Relaxed surfaces of Mo7N12Hf (Cm)

Miller indices refer to the conventional cell with roughly a = 5.0 Å, b = 8.6 Å, c = 11.0 Å, beta = 107.9°. A slab's termination, or an adsorbate's site, needn't be the most stable one. Unless it was free, the lattice is the bulk crystal's, which may come from another functional.

A (112) slab (4 Hf, 28 Mo and 48 N atoms), relaxed in r2SCAN with the first 29 atoms held:
80
Lattice="4.9879 0 0 1.7412 15.5991 0 0 0 25.8996" pbc="T T F"
Mo 2.517 3.223 10.686
Mo 1.661 0.592 11.405
Hf 5.015 8.357 11.414
N 4.19 10.317 11.357
Mo 3.39 12.266 11.377
N 0.824 2.38 11.526
Mo 5.011 4.334 11.528
N 4.163 14.208 11.536
N 0.816 6.254 11.675
N 1.736 11.46 12.368
Mo 5.848 13.357 12.36
N 1.822 15.218 12.446
N 3.361 3.515 12.534
Mo 2.486 5.423 12.509
N 3.418 7.283 12.602
N 4.182 12.472 13.298
N 2.457 0.67 13.365
Mo 3.406 14.366 13.44
N 0.828 4.53 13.462
N 5.832 8.34 13.535
Mo 5.032 6.442 13.585
Mo 4.176 3.81 14.304
Hf 2.542 11.576 14.313
N 1.716 13.535 14.256
Mo 5.904 15.484 14.276
N 4.937 1.827 14.435
N 3.338 5.598 14.424
Mo 2.538 7.552 14.427
N 3.331 9.472 14.573
N 4.037 6.074 7.473
N 4.303 9.583 7.507
N 2.218 13.795 7.54
N 0.944 1.743 7.68
Mo 3.485 7.738 7.731
Mo 0.067 0.02 7.853
N 1.766 7.306 8.244
Mo 5.874 9.153 8.519
N 5.033 14.89 8.53
N 1.641 11.014 8.61
Mo 2.517 1.129 8.718
N 3.291 3.085 8.749
Hf 2.545 5.176 8.703
Mo 5.89 13.183 8.722
Mo 3.377 10.152 9.42
N 4.25 8.172 9.484
N 4.287 12.01 9.487
N 0.823 0.271 9.638
Mo 4.992 2.231 9.598
N 0.909 4.101 9.655
N 1.69 9.254 10.392
N 1.69 13.089 10.444
Mo 5.874 11.148 10.517
N 3.33 1.341 10.574
N 3.314 5.161 10.595
Mo 1.654 0.958 15.295
N 4.259 14.649 15.286
N 2.63 2.841 15.364
Mo 4.999 8.631 15.437
N 0.889 6.723 15.455
N 5.954 10.471 15.499
N 4.964 0.081 16.237
N 5.128 3.922 16.173
Mo 4.21 1.97 16.348
N 3.515 11.661 16.254
N 3.296 7.748 16.41
Mo 2.585 9.674 16.523
Hf 5.033 14.605 17.123
N 2.535 1.114 17.217
Mo 1.758 2.963 17.225
Mo 1.533 6.965 17.188
Mo 5.094 10.762 17.287
N 5.863 8.807 17.381
N 2.61 4.849 17.526
N 5.927 12.599 17.539
Mo 4.399 4.576 17.83
Mo 2.727 12.261 17.933
N 5.341 6.119 18.329
N 3.477 10.395 18.315
N 5.212 2.961 18.424
N 3.546 13.757 18.372

A (112) slab (4 Hf, 28 Mo and 48 N atoms), relaxed in r2SCAN with the first 34 atoms held:
80
Lattice="4.9879 0 0 1.7412 15.5991 0 0 0 26.8378" pbc="T T F"
N 1.667 9.253 11.337
N 1.684 13.051 11.405
N 3.301 1.311 11.501
Mo 5.879 11.147 11.48
Mo 2.517 3.223 11.624
N 3.317 5.122 11.574
Mo 1.661 0.592 12.343
N 4.19 10.317 12.295
Mo 3.39 12.266 12.315
Hf 5.015 8.357 12.352
N 0.824 2.38 12.464
Mo 5.011 4.334 12.466
N 4.163 14.208 12.474
N 0.816 6.254 12.613
N 1.736 11.46 13.307
Mo 5.848 13.357 13.298
Mo 2.486 5.423 13.447
N 1.822 15.218 13.384
N 3.361 3.515 13.472
N 3.418 7.283 13.54
N 4.182 12.472 14.236
N 2.457 0.67 14.304
N 0.828 4.53 14.4
Mo 3.406 14.366 14.379
Mo 5.032 6.442 14.523
N 5.832 8.34 14.473
Mo 4.176 3.81 15.242
N 1.716 13.535 15.194
Mo 5.904 15.484 15.214
Hf 2.542 11.576 15.251
N 4.937 1.827 15.373
N 3.338 5.598 15.363
Mo 2.538 7.552 15.365
N 3.331 9.472 15.512
N 1.665 8.386 7.432
N 1.69 5.116 7.595
Mo 0.856 6.624 7.808
N 4.072 6.361 8.333
Mo 3.25 8.146 8.492
N 4.175 9.757 8.469
N 2.158 13.797 8.467
N 0.975 1.699 8.585
Mo 0.04 0.032 8.772
Mo 5.852 9.134 9.439
Hf 2.669 5.124 9.498
N 1.658 7.054 9.525
Mo 2.532 1.135 9.634
N 1.644 10.975 9.552
N 5.054 14.877 9.586
N 3.338 3.039 9.686
Mo 5.855 13.191 9.673
N 4.198 8.265 10.397
Mo 3.355 10.169 10.399
N 4.286 12.017 10.43
N 0.83 0.28 10.573
Mo 5.01 2.223 10.55
N 0.932 4.092 10.603
Mo 1.62 0.976 16.238
N 4.248 14.666 16.234
N 2.575 2.941 16.293
N 0.888 6.726 16.379
Mo 5.022 8.635 16.372
N 5.951 10.46 16.457
N 4.953 0.082 17.175
Mo 4.164 1.92 17.245
N 3.5 11.675 17.203
N 4.983 3.731 17.322
N 3.352 7.736 17.349
Mo 2.582 9.688 17.478
Mo 1.717 3.431 17.908
Mo 1.781 6.923 18.011
Hf 4.969 14.645 18.091
N 2.534 1.239 18.152
Mo 5.087 10.75 18.247
N 5.897 8.753 18.351
N 5.895 12.605 18.487
N 2.016 5.21 18.654
Mo 2.706 12.274 18.861
N 3.47 10.415 19.276
N 3.502 13.787 19.319

A (11-4) slab (5 Hf, 35 Mo and 60 N atoms), relaxed in r2SCAN with the first 35 atoms held:
100
Lattice="4.9879 0 0 1.6164 17.7852 0 0 0 27.3631" pbc="T T F"
N 5.78 11.153 11.437
N 4.144 15.047 11.741
N 3.326 6.285 11.915
Mo 3.339 16.979 11.953
N 2.602 1.035 12.071
Mo 2.533 8.207 12.114
N 3.438 10.052 12.235
N 1.667 13.882 12.585
N 0.86 5.126 12.755
Mo 5.802 15.793 12.813
N 1.645 17.687 12.91
Mo 4.991 7.018 12.976
N 0.827 8.933 13.072
Hf 4.2 1.973 13.369
Mo 5.019 10.867 13.404
N 4.204 12.66 13.485
Mo 3.36 14.527 13.585
N 3.394 3.898 13.662
Mo 2.549 5.75 13.737
N 4.132 16.435 13.8
N 3.307 7.646 13.98
N 1.67 11.54 14.284
N 0.852 2.778 14.457
Mo 5.854 13.472 14.495
N 1.746 15.313 14.613
Mo 5.048 4.7 14.656
N 0.965 6.545 14.778
N 4.181 10.376 15.128
N 3.374 1.619 15.297
Mo 3.329 12.286 15.356
Mo 2.518 3.511 15.518
N 4.16 14.18 15.452
N 3.342 5.426 15.615
Mo 2.546 7.36 15.947
Hf 3.343 16.251 15.912
N 4.896 3.552 7.515
N 5.859 12.879 7.464
N 4.653 7.027 7.595
N 5.289 16.194 7.594
Mo 4.188 5.374 8.129
N 2.5 1.833 8.287
Mo 5.042 14.374 8.272
Mo 3.389 0.003 8.415
Hf 4.225 8.875 8.43
Mo 1.584 3.666 8.461
N 2.4 5.442 8.528
N 3.375 10.865 8.492
Mo 2.465 12.664 8.608
N 3.245 14.47 8.808
N 4.969 0.758 9.151
N 5.813 9.759 9.325
Mo 4.127 2.696 9.378
Mo 4.976 11.68 9.607
N 5.055 4.609 9.687
N 5.895 13.586 9.807
N 4.134 17.37 10.036
Mo 1.663 1.501 10.232
N 3.344 8.589 10.2
N 2.452 3.37 10.34
Mo 2.496 10.502 10.397
N 3.273 12.418 10.534
Hf 1.684 5.431 10.897
Mo 2.517 14.353 10.917
N 1.698 16.155 10.942
Mo 4.219 0.248 11.043
N 0.893 7.39 11.113
N 4.97 2.153 11.225
Mo 5.033 9.259 11.207
N 1.722 9.17 16.047
Mo 5.858 11.03 16.113
N 0.898 0.376 16.2
Mo 5.041 2.248 16.291
N 1.638 12.964 16.394
N 0.836 4.179 16.538
N 4.185 8.07 16.828
Mo 3.376 9.984 17.044
N 4.976 17.051 17.055
Mo 2.569 1.192 17.199
N 4.246 11.857 17.188
N 3.445 3.038 17.384
N 1.714 6.9 17.679
N 2.534 15.871 17.802
Mo 0.858 8.825 17.903
N 1.656 10.743 18.033
Mo 0.072 0.081 18.084
N 0.864 1.879 18.162
Mo 4.958 4.161 18.252
Hf 5.875 12.702 18.282
N 4.204 5.827 18.464
Mo 3.42 7.677 18.718
N 4.228 9.457 18.854
N 5.057 14.974 19.042
Mo 4.141 16.763 18.959
N 3.392 0.612 19.094
Mo 0.879 6.463 19.449
Mo 1.826 15.197 19.481
N 1.212 4.589 19.566
N 2.369 13.529 19.606
N 1.856 8.039 19.845
N 2.569 16.954 20.03

A (023) slab (4 Hf, 28 Mo and 48 N atoms), relaxed in r2SCAN with the first 33 atoms held:
80
Lattice="5.0086 0 0 0.8808 16.6269 0 0 0 25.7135" pbc="T T F"
N 4.168 10.334 10.828
Mo 5.03 12.253 10.937
N 4.151 14.146 10.954
N 4.988 1.338 11.099
Mo 0.886 3.199 11.125
N 5.056 5.085 11.265
N 1.752 9.233 11.734
Mo 2.526 11.172 11.809
N 1.75 13.079 11.788
N 2.484 0.21 12.009
Mo 2.566 15.027 12.047
Mo 3.339 2.137 12.133
N 2.478 4.02 12.143
N 4.168 8.115 12.618
Mo 5.078 9.954 12.627
N 4.254 11.829 12.797
N 0.943 15.729 12.917
Mo 0.834 1.052 13.008
N 5.056 2.938 12.998
Hf 0.851 5.017 13.378
N 1.664 6.976 13.537
Mo 2.526 8.896 13.645
N 1.647 10.789 13.662
N 3.365 14.608 13.808
Mo 4.271 16.469 13.833
N 2.551 1.728 13.974
N 4.256 5.876 14.442
Mo 5.03 7.815 14.517
N 4.254 9.722 14.497
N 0.86 13.48 14.718
Mo 5.071 11.67 14.755
Mo 1.715 15.406 14.841
N 4.983 0.663 14.851
N 4.836 6.724 7.047
N 5.317 9.89 7.39
Mo 0.692 8.217 7.891
N 1.568 13.852 8.049
N 0.415 0.747 8.138
Hf 0.79 11.774 8.096
Mo 3.446 6.429 8.321
N 2.476 8.092 8.297
N 2.449 4.796 8.417
Mo 2.313 15.863 8.447
N 4.061 16.318 8.874
N 4.212 12.625 8.964
Mo 4.964 14.546 9.193
N 4.964 3.49 9.262
Mo 4.308 1.647 9.376
Mo 0.855 5.474 9.482
N 4.942 7.423 9.506
N 1.659 11.483 9.875
Mo 2.528 13.369 9.905
N 2.603 2.427 10.175
N 1.643 15.289 10.161
Mo 3.329 4.39 10.282
N 2.52 6.308 10.334
Hf 3.347 8.299 10.76
N 1.691 4.759 15.303
Mo 2.563 6.592 15.319
N 3.299 12.306 15.487
N 1.761 8.531 15.571
Mo 4.202 14.293 15.705
N 3.438 16.178 15.749
Hf 3.271 1.623 16.081
N 4.206 3.568 16.131
Mo 5.075 5.563 16.365
N 4.147 7.498 16.421
Mo 1.73 13.201 16.563
N 0.902 14.9 16.712
N 0.787 11.597 16.957
Mo 2.61 4.521 17.143
N 1.786 2.704 17.244
N 1.802 6.418 17.247
Mo 2.661 8.373 17.225
Mo 3.947 11.629 17.226
N 3.461 13.429 17.625
Mo 5.073 3.081 17.847
N 3.186 10.004 17.875
N 4.222 1.558 17.959
N 4.182 4.869 18.201

A (13-4) slab (6 Hf, 42 Mo and 72 N atoms), relaxed in r2SCAN with the first 45 atoms held:
120
Lattice="8.6632 0 0 2.8878 13.331 0 0 0 26.7379" pbc="T T F"
N 4.297 10.76 11.426
N 10.165 10.758 11.406
N 8.743 4.265 11.521
N 7.219 10.696 11.485
N 5.771 4.175 11.635
N 2.836 4.268 11.55
Mo 1.462 5.858 11.806
N 2.867 7.25 11.833
N 5.761 7.256 11.825
Hf 2.886 12.507 11.779
N 8.717 7.236 11.868
Mo 7.26 8.679 11.945
N 7.271 0.744 12.004
N 1.413 0.754 11.969
N 4.313 0.767 11.952
Mo 4.316 8.775 12.012
Mo 10.114 8.798 11.983
Mo 5.811 2.164 12.061
Mo 2.87 2.266 12.139
Mo 8.67 2.292 12.105
N 2.9 9.145 13.438
N 5.845 9.207 13.359
N 8.641 9.209 13.379
N 4.423 2.714 13.474
N 7.18 2.717 13.503
N 1.451 2.624 13.588
Hf 7.23 10.957 13.732
Mo 5.805 4.307 13.759
N 1.441 5.705 13.778
N 4.397 5.685 13.821
N 7.211 5.699 13.786
Mo 2.94 7.128 13.898
Mo 5.794 7.248 13.936
N 2.881 12.547 13.905
N 8.644 12.534 13.922
Mo 1.492 0.613 14.014
Mo 8.66 7.224 13.966
N 5.839 12.524 13.957
Mo 4.35 0.741 14.058
Mo 7.214 0.715 14.092
N 4.321 7.659 15.332
N 10.189 7.656 15.312
N 8.767 1.164 15.427
N 7.243 7.594 15.391
N 2.86 1.166 15.456
N 5.948 12.843 7.103
N 8.436 0.145 7.411
N 2.499 7.081 7.405
N 8.581 7.354 7.806
N 8.868 10.362 7.823
N 4.212 4.081 7.913
N 5.735 7.052 7.851
N 2.912 10.591 7.886
Mo 7.072 11.622 7.913
Hf 8.642 2.23 7.996
N 7.288 3.824 8
N 1.334 3.884 8.01
Mo 9.801 8.547 7.972
N 5.698 10.388 8.016
Mo 5.707 5.145 8.147
Mo 4.417 11.98 8.112
Mo 10.317 12.072 8.203
Mo 8.643 5.388 8.349
Mo 2.826 5.546 8.298
N 8.587 12.426 9.177
N 5.842 12.306 9.521
N 7.145 5.728 9.622
N 4.361 5.784 9.633
Mo 5.779 7.455 9.641
N 2.994 12.292 9.627
N 1.421 5.721 9.726
N 10.065 8.798 9.848
N 4.363 8.775 9.916
N 7.199 8.806 9.869
Hf 4.301 0.634 9.969
N 2.932 2.246 10.036
N 5.721 2.255 9.996
N 8.64 2.261 9.982
Mo 2.915 10.245 9.952
Mo 8.662 10.326 10.003
Mo 1.478 3.691 10.108
Mo 5.77 10.328 10.074
Mo 4.315 3.8 10.173
Mo 7.178 3.77 10.162
Mo 1.558 2.819 15.431
Hf 2.934 9.412 15.413
N 5.778 1.148 15.547
N 5.771 4.181 15.77
N 2.881 4.119 15.939
N 8.778 4.068 15.928
Mo 7.257 5.574 15.85
Mo 1.472 5.686 15.932
Mo 4.339 5.697 15.929
N 4.317 10.929 15.936
N 10.202 10.93 15.935
N 7.235 10.975 15.867
Mo 8.711 12.44 15.976
Mo 2.939 12.532 16.059
Mo 5.799 12.513 16.05
N 5.88 6.211 17.29
Mo 5.75 1.454 17.443
N 2.891 6.061 17.359
N 8.568 6.084 17.397
Hf 7.204 7.955 17.405
N 4.403 12.738 17.523
N 10.062 12.866 17.487
N 7.377 12.984 17.48
N 4.4 2.625 17.667
Mo 5.797 4.226 17.815
Mo 7.312 10.997 17.805
Mo 8.601 4.132 17.911
Mo 4.477 10.853 17.913
Mo 9.985 10.854 17.872
N 7.148 2.733 17.953
N 8.626 9.516 17.969
Mo 3.051 4.302 18.136
N 5.91 9.58 18.081
N 2.904 10.442 18.773
N 1.415 3.883 18.995
N 4.495 4.654 19.187

A (011) slab (4 Hf, 28 Mo and 48 N atoms), relaxed in r2SCAN with the first 30 atoms held:
80
Lattice="5.0086 0 0 -1.6235 13.5432 0 0 0 27.9481" pbc="T T F"
N 3.287 1.437 11.6
Hf 0.851 13.029 11.837
Mo 1.686 6.28 11.855
N 0.047 10.915 11.88
N 0.869 4.32 11.991
Mo 0.834 9.07 12.267
Mo 1.645 2.455 12.393
N 0.062 7.142 12.567
N 0.871 0.54 12.708
N 2.551 9.925 13.078
N 3.373 3.296 13.229
Mo 3.39 8.049 13.317
Mo 4.197 1.425 13.439
N 2.484 6.221 13.664
N 1.664 13.164 13.798
N -0.026 9.057 14.15
N 0.766 2.45 14.286
Mo 0.834 7.21 14.517
Mo 1.645 0.592 14.648
N -0.021 5.298 14.782
N -0.841 12.233 14.925
Mo 4.19 3.532 15.18
N 2.551 8.168 15.205
Hf 3.356 10.281 15.162
N 3.373 1.572 15.316
Mo 3.339 6.322 15.592
Mo 2.526 13.25 15.718
N 2.566 4.394 15.892
N 1.752 11.335 16.033
N 0.047 7.178 16.403
N 1.473 0.982 7.461
N 3.112 6.14 7.739
N 0.357 7.821 7.683
Mo 1.33 6.091 8.024
N 0.018 11.024 8.029
Mo 0.679 13.095 8.036
N 0.629 4.205 8.143
N 4.086 0.035 8.441
Mo -0.544 9.162 8.477
Hf 0 2.046 8.616
Mo 3.338 11.882 9.044
Mo 3.999 5.106 9.127
N 2.654 9.947 9.132
N 3.341 3.236 9.325
N -0.006 12.809 9.841
N 0.73 6.061 9.886
Mo 0.904 10.836 9.955
Mo 1.621 4.172 10.074
N 0.016 9.009 10.29
N 0.767 2.331 10.45
N 2.534 11.812 10.838
N 3.242 5.18 10.936
Mo 3.343 9.942 11.165
Mo 4.131 3.31 11.323
N 2.49 8.036 11.423
N 0.828 0.581 16.587
Mo 0.883 5.311 16.637
Mo 0.043 12.234 16.768
N -0.005 3.457 16.978
N -0.833 10.399 17.097
N 2.462 6.321 17.504
N 1.629 13.257 17.653
Mo 3.356 4.459 17.825
Mo 2.537 11.386 17.958
N 2.53 2.51 18.057
N 1.68 9.415 18.155
Mo 1.747 0.749 18.444
Hf 0.743 7.54 18.464
N 0.041 5.415 18.561
N -0.755 12.352 18.67
Mo 0.877 3.65 18.838
Mo 0.073 10.551 18.966
N 0.071 1.888 19.358
N -0.754 8.78 19.412
N 2.451 4.161 19.838
Mo 3.394 2.428 19.882
Mo 2.542 9.264 19.954
N 1.636 11.044 19.965
N 2.412 0.967 20.258
N 1.681 7.788 20.337

A (130) slab (5 Hf, 35 Mo and 60 N atoms), relaxed in r2SCAN with the first 40 atoms held:
100
Lattice="8.6632 0 0 2.9357 10.575 0 0 0 27.3409" pbc="T T F"
Mo 2.906 1.702 11.415
Mo 10.179 7.068 11.445
Mo 4.374 7.187 11.38
Mo 7.237 7.194 11.422
Mo 8.716 1.593 11.477
Mo 5.772 1.708 11.452
N 7.301 2.994 12.04
N 2.884 8.506 12.008
N 8.791 8.482 11.99
N 1.433 3.01 12.052
N 4.355 3.01 12.14
N 5.819 8.506 12.134
N 7.216 0.546 12.447
N 5.78 6.049 12.424
N 8.68 6.046 12.403
N 4.323 0.547 12.457
N 1.51 0.564 12.491
N 2.975 6.068 12.455
Hf 4.366 4.846 13.461
Mo 5.853 10.164 13.468
Mo 8.718 7.584 13.842
Mo 4.396 1.99 13.94
Mo 1.453 2.105 13.914
Mo 7.25 2.099 13.877
Mo 5.859 7.465 13.907
Mo 2.918 7.591 13.884
N 2.981 3.392 14.502
N 5.777 3.407 14.514
N 4.471 8.88 14.452
N 7.228 8.903 14.47
N 8.699 3.408 14.602
N 10.163 8.903 14.596
N 2.897 0.943 14.909
N 8.666 0.945 14.919
N 4.36 6.444 14.865
N 10.124 6.447 14.886
N 7.319 6.466 14.917
N 5.853 0.961 14.953
Hf 8.71 5.243 15.923
Mo 10.197 10.561 15.93
N 4.184 0.048 7.528
N 4.407 10.273 7.624
N 4.272 5.65 7.781
N 7.076 7.778 8.046
Mo 5.686 9.373 8.467
Mo 5.662 6.572 8.857
Mo 4.447 1.001 8.964
Mo 1.324 1.16 9.03
Mo 2.97 6.632 9.004
Mo 8.563 7.046 9.026
Mo 7.241 1.231 9.127
Hf 4.243 3.938 9.115
N 2.861 2.457 9.305
N 5.797 2.619 9.293
N 4.384 8.027 9.471
N 8.667 2.605 9.619
N 10.075 8.105 9.604
N 2.848 0.026 9.936
N 10.133 5.6 9.897
N 7.272 5.767 9.864
N 8.665 0.095 10.045
N 5.809 0.12 10.085
N 4.31 5.593 10.226
Hf 8.693 4.447 11.015
Mo 10.165 9.727 11.101
Mo 2.935 2.488 16.302
Mo 10.172 7.892 16.35
Mo 4.403 7.989 16.271
Mo 7.266 7.974 16.331
Mo 8.767 2.379 16.409
Mo 5.808 2.47 16.389
N 2.884 9.292 16.937
N 8.823 9.262 16.921
N 1.461 3.834 16.954
N 4.435 3.779 17.05
N 5.828 9.241 17.018
N 7.348 3.807 17.1
N 5.817 6.793 17.298
N 8.73 6.819 17.349
N 4.347 1.355 17.352
N 1.568 1.458 17.418
N 2.933 6.913 17.353
N 7.273 1.307 17.476
Hf 4.234 5.64 18.105
Mo 3.087 0.217 18.455
Mo 4.377 2.738 18.837
Mo 7.321 2.835 18.781
Mo 1.67 3.076 18.83
Mo 5.87 8.141 18.801
Mo 8.631 8.201 18.872
Mo 3.14 8.432 18.891
N 7.33 9.728 19.111
N 3.033 4.253 19.236
N 4.482 9.692 19.198
N 4.327 7.086 19.596
N 2.855 1.727 19.657
N 7.394 7.266 19.756
N 10.216 8.565 19.814
N 8.758 3.083 19.851
N 5.843 3.175 19.856

A (101) slab (6 Hf, 42 Mo and 72 N atoms), relaxed in r2SCAN with the first 46 atoms held:
120
Lattice="8.6272 0 0 0 13.3957 0 0 0 26.7103" pbc="T T F"
N 0 10.442 11.189
N 4.314 3.591 11.338
N 2.96 10.491 11.282
N 5.667 10.491 11.282
N 1.38 3.626 11.403
N 7.247 3.626 11.403
Mo 1.462 10.056 12.627
Mo 7.165 10.056 12.627
Mo 4.314 9.987 12.745
Mo 2.854 3.203 12.754
Mo 5.773 3.203 12.754
N 2.888 8.511 12.763
N 5.739 8.511 12.763
N 0 8.577 12.823
N 1.432 1.649 12.906
N 7.195 1.649 12.906
Mo 0 3.144 12.868
Mo 0 0.286 12.978
N 4.314 1.71 12.964
Hf 4.314 6.947 12.979
N 4.314 12.012 13.141
N 1.354 12.06 13.234
N 7.273 12.06 13.234
N 0 5.16 13.29
N 2.934 5.195 13.355
N 5.693 5.195 13.355
Mo 2.851 11.625 14.579
Mo 5.776 11.625 14.579
Mo 1.46 4.772 14.706
Mo 7.168 4.772 14.706
N 1.426 10.08 14.715
N 7.202 10.08 14.715
Mo 0 11.556 14.696
Mo 4.314 4.713 14.819
N 4.314 10.146 14.775
Mo 4.314 1.856 14.929
N 2.881 3.219 14.858
N 5.746 3.219 14.858
N 0 3.279 14.915
Hf 0 8.517 14.93
N 0 0.185 15.093
N 2.96 0.234 15.185
N 5.667 0.234 15.185
N 4.314 6.73 15.241
N 1.38 6.764 15.307
N 7.247 6.764 15.307
N 1.547 0.392 7.59
N 5.663 5.52 8.627
N 2.944 5.514 8.734
N 7.355 12.103 8.714
Mo 2.82 0.114 8.886
Mo 0.116 0.18 8.89
N 0.003 5.722 8.853
Mo 4.306 6.993 8.932
Mo 7.069 6.747 8.996
Mo 1.541 6.768 8.963
N 4.292 12.146 9.011
Mo 5.799 13.294 9.017
N 4.289 8.815 9.157
N 7.242 8.77 9.24
N 1.316 8.853 9.245
N 1.41 11.859 9.186
Hf 4.343 3.862 9.318
Mo 0.059 10.721 9.282
N 0.022 1.998 9.391
N 5.685 2.023 9.377
N 2.996 2.111 9.437
Mo 2.853 8.524 10.689
Mo 5.753 8.51 10.692
Mo 7.18 1.624 10.807
Mo 1.47 1.662 10.822
Mo 8.616 8.404 10.78
Mo 4.333 1.553 10.918
N 1.457 6.899 10.901
N 7.15 6.864 10.914
N 4.303 6.996 10.862
N 2.863 0.088 10.959
N 5.774 0.06 10.968
N 0.02 0.158 10.989
Mo 4.306 12.058 11.059
Hf 0.012 5.319 11.206
Mo 1.482 13.16 16.538
Mo 7.163 13.177 16.54
Mo 4.302 13.091 16.64
Mo 2.837 6.323 16.663
Mo 5.773 6.306 16.73
Hf 4.314 10.012 16.737
N 2.897 11.6 16.695
N 5.73 11.609 16.695
N 1.396 4.8 16.819
N 7.178 4.806 16.845
Mo 8.608 6.306 16.796
N 8.623 11.691 16.767
Mo 8.598 3.465 16.925
N 4.322 4.816 16.857
N 4.336 1.745 17
N 1.435 1.766 17.041
N 7.276 1.748 17.052
N 0.084 8.382 17.094
N 2.934 8.331 17.215
N 5.667 8.423 17.594
Mo 2.845 1.489 18.448
Mo 5.756 1.296 18.46
Mo 0.048 1.358 18.472
Mo 1.537 7.984 18.624
Mo 7.428 8.245 18.563
N 4.342 0.113 18.738
Mo 4.605 4.421 18.719
N 2.743 6.348 18.695
Hf 8.618 11.72 18.747
N 1.445 13.23 18.746
N 7.2 13.247 18.726
Mo 4.141 7.677 18.768
N 0.056 3.114 18.926
N 5.871 3.286 18.859
N 5.48 6.175 18.923
N 8.562 6.767 18.882
N 3.271 3.002 19.339
N 8.309 9.646 19.326
N 2.936 8.747 19.744
